Relaxed structures from a DFT study of CCHCHCO adsorbed on Rh(211)

They can include metastable forms and reference structures, such as a clean host or a free molecule. Learned potentials proposed many of the starting structures, and made any amorphous part.

A slab (C4H2ORh72), relaxed in rev-vdW-DF2 with the first 36 atoms held:
79
Lattice="10.4379 0 0 -2.0876 10.227 0 0 0 25" pbc="T T F"
Rh 9.394 0.852 6
Rh 7.307 2.557 6
Rh 5.219 4.261 6
Rh 3.131 5.966 6
Rh 1.044 7.67 6
Rh -1.044 9.375 6
Rh 3.479 0 6.778
Rh 1.392 1.704 6.778
Rh -0.696 3.409 6.778
Rh 7.654 5.114 6.778
Rh 5.567 6.818 6.778
Rh 3.479 8.523 6.778
Rh 5.915 0.852 7.556
Rh 3.827 2.557 7.556
Rh 1.74 4.261 7.556
Rh -0.348 5.966 7.556
Rh 8.002 7.67 7.556
Rh 5.915 9.375 7.556
Rh 0 0 8.334
Rh 8.35 1.704 8.334
Rh 6.263 3.409 8.334
Rh 4.175 5.114 8.334
Rh 2.088 6.818 8.334
Rh 0 8.523 8.334
Rh 2.436 0.852 9.112
Rh 0.348 2.557 9.112
Rh 8.698 4.261 9.112
Rh 6.611 5.966 9.112
Rh 4.523 7.67 9.112
Rh 2.436 9.375 9.112
Rh 6.959 0 9.89
Rh 4.871 1.704 9.89
Rh 2.783 3.409 9.89
Rh 0.696 5.114 9.89
Rh -1.392 6.818 9.89
Rh 6.959 8.523 9.89
Rh 9.393 0.848 10.635
Rh 7.294 2.541 10.643
Rh 3.128 5.95 10.65
Rh 1.019 7.669 10.623
Rh 5.2 4.252 10.658
Rh -1.061 9.361 10.651
Rh 1.377 1.685 11.404
Rh 9.724 3.386 11.395
Rh 7.638 5.091 11.398
Rh 5.532 6.785 11.436
Rh 3.464 8.502 11.402
Rh 1.373 10.206 11.396
Rh 5.919 0.85 12.181
Rh 3.839 2.561 12.185
Rh 1.739 4.237 12.182
Rh -0.327 5.958 12.183
Rh 8.003 7.669 12.177
Rh 5.918 9.37 12.166
Rh 8.337 1.693 13.023
Rh 6.293 3.409 12.978
Rh 2.06 6.822 12.986
Rh 0.02 8.515 13.021
Rh 8.345 10.216 13.023
Rh 4.221 5.062 13.384
Rh 2.406 0.798 13.691
Rh 0.264 2.519 13.694
Rh 8.721 4.259 13.704
Rh 6.689 5.963 13.716
Rh 2.426 9.439 13.713
Rh 4.501 7.689 13.841
Rh 9.047 6.792 14.415
Rh 6.932 8.483 14.413
Rh 4.861 10.187 14.417
Rh 4.891 1.682 14.456
Rh 2.627 3.224 14.484
Rh 0.731 5.094 14.476
C 3.169 6.402 14.534
C 4.301 4.162 15.284
O 5.232 3.362 15.674
C 2.53 5.812 15.693
C 3.194 4.602 16.117
H 2.011 6.448 16.42
H 3.058 4.182 17.119

A slab (C4H2ORh72), relaxed in rev-vdW-DF2 with the first 36 atoms held:
79
Lattice="10.4379 0 0 -2.0876 10.227 0 0 0 25" pbc="T T F"
Rh 9.394 0.852 6
Rh 7.307 2.557 6
Rh 5.219 4.261 6
Rh 3.131 5.966 6
Rh 1.044 7.67 6
Rh -1.044 9.375 6
Rh 3.479 0 6.778
Rh 1.392 1.704 6.778
Rh -0.696 3.409 6.778
Rh 7.654 5.114 6.778
Rh 5.567 6.818 6.778
Rh 3.479 8.523 6.778
Rh 5.915 0.852 7.556
Rh 3.827 2.557 7.556
Rh 1.74 4.261 7.556
Rh -0.348 5.966 7.556
Rh 8.002 7.67 7.556
Rh 5.915 9.375 7.556
Rh 0 0 8.334
Rh 8.35 1.704 8.334
Rh 6.263 3.409 8.334
Rh 4.175 5.114 8.334
Rh 2.088 6.818 8.334
Rh 0 8.523 8.334
Rh 2.436 0.852 9.112
Rh 0.348 2.557 9.112
Rh 8.698 4.261 9.112
Rh 6.611 5.966 9.112
Rh 4.523 7.67 9.112
Rh 2.436 9.375 9.112
Rh 6.959 0 9.89
Rh 4.871 1.704 9.89
Rh 2.783 3.409 9.89
Rh 0.696 5.114 9.89
Rh -1.392 6.818 9.89
Rh 6.959 8.523 9.89
Rh 9.387 0.85 10.649
Rh 7.307 2.546 10.647
Rh 5.231 4.241 10.622
Rh 3.12 5.965 10.623
Rh 1.023 7.667 10.641
Rh -1.052 9.374 10.643
Rh 1.373 1.687 11.401
Rh 9.721 3.393 11.414
Rh 7.628 5.095 11.434
Rh 5.562 6.807 11.399
Rh 3.472 8.492 11.41
Rh 1.377 10.198 11.423
Rh 5.906 0.822 12.183
Rh 3.83 2.543 12.169
Rh 1.733 4.263 12.179
Rh -0.35 5.962 12.201
Rh 7.988 7.668 12.181
Rh 5.902 9.351 12.18
Rh 4.167 5.058 12.892
Rh 10.424 0.007 13.043
Rh 8.351 1.698 13.039
Rh 6.287 3.36 13.009
Rh 2.035 6.851 13.006
Rh -0.047 8.532 13.011
Rh 2.411 0.881 13.706
Rh 0.348 2.564 13.718
Rh 8.703 4.255 13.725
Rh 2.398 9.417 13.765
Rh 6.566 5.9 13.863
Rh 4.438 7.608 13.909
Rh 4.857 1.697 14.417
Rh 2.824 3.442 14.444
Rh 8.987 6.776 14.426
Rh 6.935 8.507 14.425
Rh 4.857 10.194 14.422
Rh 0.781 5.137 14.495
C 4.737 5.761 14.664
C 2.576 7.196 15.007
C 3.756 5.102 15.54
O 2.121 8.276 15.524
C 2.51 5.888 15.706
H 4.127 4.533 16.407
H 2.058 5.91 16.709

A slab (C4H2ORh72), relaxed in rev-vdW-DF2 with the first 36 atoms held:
79
Lattice="10.4379 0 0 -2.0876 10.227 0 0 0 25" pbc="T T F"
Rh 9.394 0.852 6
Rh 7.307 2.557 6
Rh 5.219 4.261 6
Rh 3.131 5.966 6
Rh 1.044 7.67 6
Rh -1.044 9.375 6
Rh 3.479 0 6.778
Rh 1.392 1.704 6.778
Rh -0.696 3.409 6.778
Rh 7.654 5.114 6.778
Rh 5.567 6.818 6.778
Rh 3.479 8.523 6.778
Rh 5.915 0.852 7.556
Rh 3.827 2.557 7.556
Rh 1.74 4.261 7.556
Rh -0.348 5.966 7.556
Rh 8.002 7.67 7.556
Rh 5.915 9.375 7.556
Rh 0 0 8.334
Rh 8.35 1.704 8.334
Rh 6.263 3.409 8.334
Rh 4.175 5.114 8.334
Rh 2.088 6.818 8.334
Rh 0 8.523 8.334
Rh 2.436 0.852 9.112
Rh 0.348 2.557 9.112
Rh 8.698 4.261 9.112
Rh 6.611 5.966 9.112
Rh 4.523 7.67 9.112
Rh 2.436 9.375 9.112
Rh 6.959 0 9.89
Rh 4.871 1.704 9.89
Rh 2.783 3.409 9.89
Rh 0.696 5.114 9.89
Rh -1.392 6.818 9.89
Rh 6.959 8.523 9.89
Rh 9.374 0.842 10.648
Rh 7.3 2.551 10.648
Rh 5.215 4.256 10.647
Rh 1.047 7.651 10.639
Rh -1.063 9.375 10.627
Rh 3.122 5.95 10.657
Rh 1.379 1.672 11.415
Rh 9.726 3.382 11.412
Rh 7.641 5.091 11.399
Rh 5.549 6.798 11.407
Rh 3.444 8.49 11.433
Rh 1.387 10.217 11.386
Rh 5.906 0.858 12.174
Rh 3.833 2.551 12.174
Rh 1.741 4.253 12.18
Rh -0.348 5.957 12.186
Rh 8.006 7.665 12.181
Rh 5.899 9.368 12.18
Rh -0.031 8.502 12.908
Rh 10.395 0.008 13.006
Rh 8.337 1.705 13.031
Rh 6.259 3.421 13.047
Rh 4.182 5.11 13.021
Rh 2.098 6.797 13.194
Rh 0.333 2.516 13.709
Rh 8.664 4.253 13.709
Rh 6.656 5.97 13.71
Rh 4.545 7.654 13.727
Rh 2.392 0.842 13.817
Rh 2.445 9.371 13.8
Rh 4.879 1.722 14.428
Rh 2.758 3.347 14.418
Rh 0.656 5.011 14.429
Rh 6.938 8.502 14.418
Rh 4.845 10.196 14.42
Rh -1.331 6.896 14.515
C 0.624 9.271 14.622
C 1.817 6.593 15.273
C -0.008 8.377 15.575
C 0.504 7.057 15.849
O 2.806 6.343 15.967
H -0.671 8.828 16.326
H 0.312 6.653 16.85

A slab (C4H2ORh72), relaxed in rev-vdW-DF2 with the first 36 atoms held:
79
Lattice="10.4379 0 0 -2.0876 10.227 0 0 0 25" pbc="T T F"
Rh 9.394 0.852 6
Rh 7.307 2.557 6
Rh 5.219 4.261 6
Rh 3.131 5.966 6
Rh 1.044 7.67 6
Rh -1.044 9.375 6
Rh 3.479 0 6.778
Rh 1.392 1.704 6.778
Rh -0.696 3.409 6.778
Rh 7.654 5.114 6.778
Rh 5.567 6.818 6.778
Rh 3.479 8.523 6.778
Rh 5.915 0.852 7.556
Rh 3.827 2.557 7.556
Rh 1.74 4.261 7.556
Rh -0.348 5.966 7.556
Rh 8.002 7.67 7.556
Rh 5.915 9.375 7.556
Rh 0 0 8.334
Rh 8.35 1.704 8.334
Rh 6.263 3.409 8.334
Rh 4.175 5.114 8.334
Rh 2.088 6.818 8.334
Rh 0 8.523 8.334
Rh 2.436 0.852 9.112
Rh 0.348 2.557 9.112
Rh 8.698 4.261 9.112
Rh 6.611 5.966 9.112
Rh 4.523 7.67 9.112
Rh 2.436 9.375 9.112
Rh 6.959 0 9.89
Rh 4.871 1.704 9.89
Rh 2.783 3.409 9.89
Rh 0.696 5.114 9.89
Rh -1.392 6.818 9.89
Rh 6.959 8.523 9.89
Rh 9.392 0.852 10.638
Rh 3.126 5.952 10.649
Rh 1.018 7.663 10.627
Rh -1.061 9.364 10.649
Rh 7.294 2.542 10.651
Rh 5.211 4.246 10.654
Rh 1.376 1.687 11.408
Rh 9.728 3.384 11.404
Rh 7.644 5.088 11.402
Rh 5.546 6.794 11.416
Rh 3.469 8.5 11.399
Rh 1.372 10.203 11.392
Rh 5.914 0.857 12.185
Rh 3.826 2.57 12.191
Rh 1.732 4.253 12.177
Rh -0.324 5.951 12.196
Rh 8.002 7.666 12.179
Rh 5.922 9.379 12.167
Rh 8.342 1.704 13.03
Rh 6.252 3.419 13.026
Rh 2.067 6.839 13.007
Rh 0.002 8.515 13.02
Rh 8.341 10.218 13.029
Rh 4.161 5.097 13.177
Rh 2.418 0.791 13.685
Rh 0.303 2.523 13.71
Rh 8.71 4.252 13.704
Rh 6.656 5.943 13.712
Rh 2.423 9.403 13.698
Rh 4.518 7.669 13.824
Rh 4.861 1.651 14.425
Rh 9.028 6.783 14.416
Rh 6.932 8.471 14.414
Rh 4.847 10.184 14.411
Rh 2.749 3.239 14.47
Rh 0.701 5.102 14.51
C 3.278 6.297 14.528
C 2.371 6.049 15.628
C 3.308 3.762 16.221
C 2.203 4.754 16.237
H 1.985 6.926 16.162
O 4.135 3.398 17.012
H 1.536 4.662 17.103
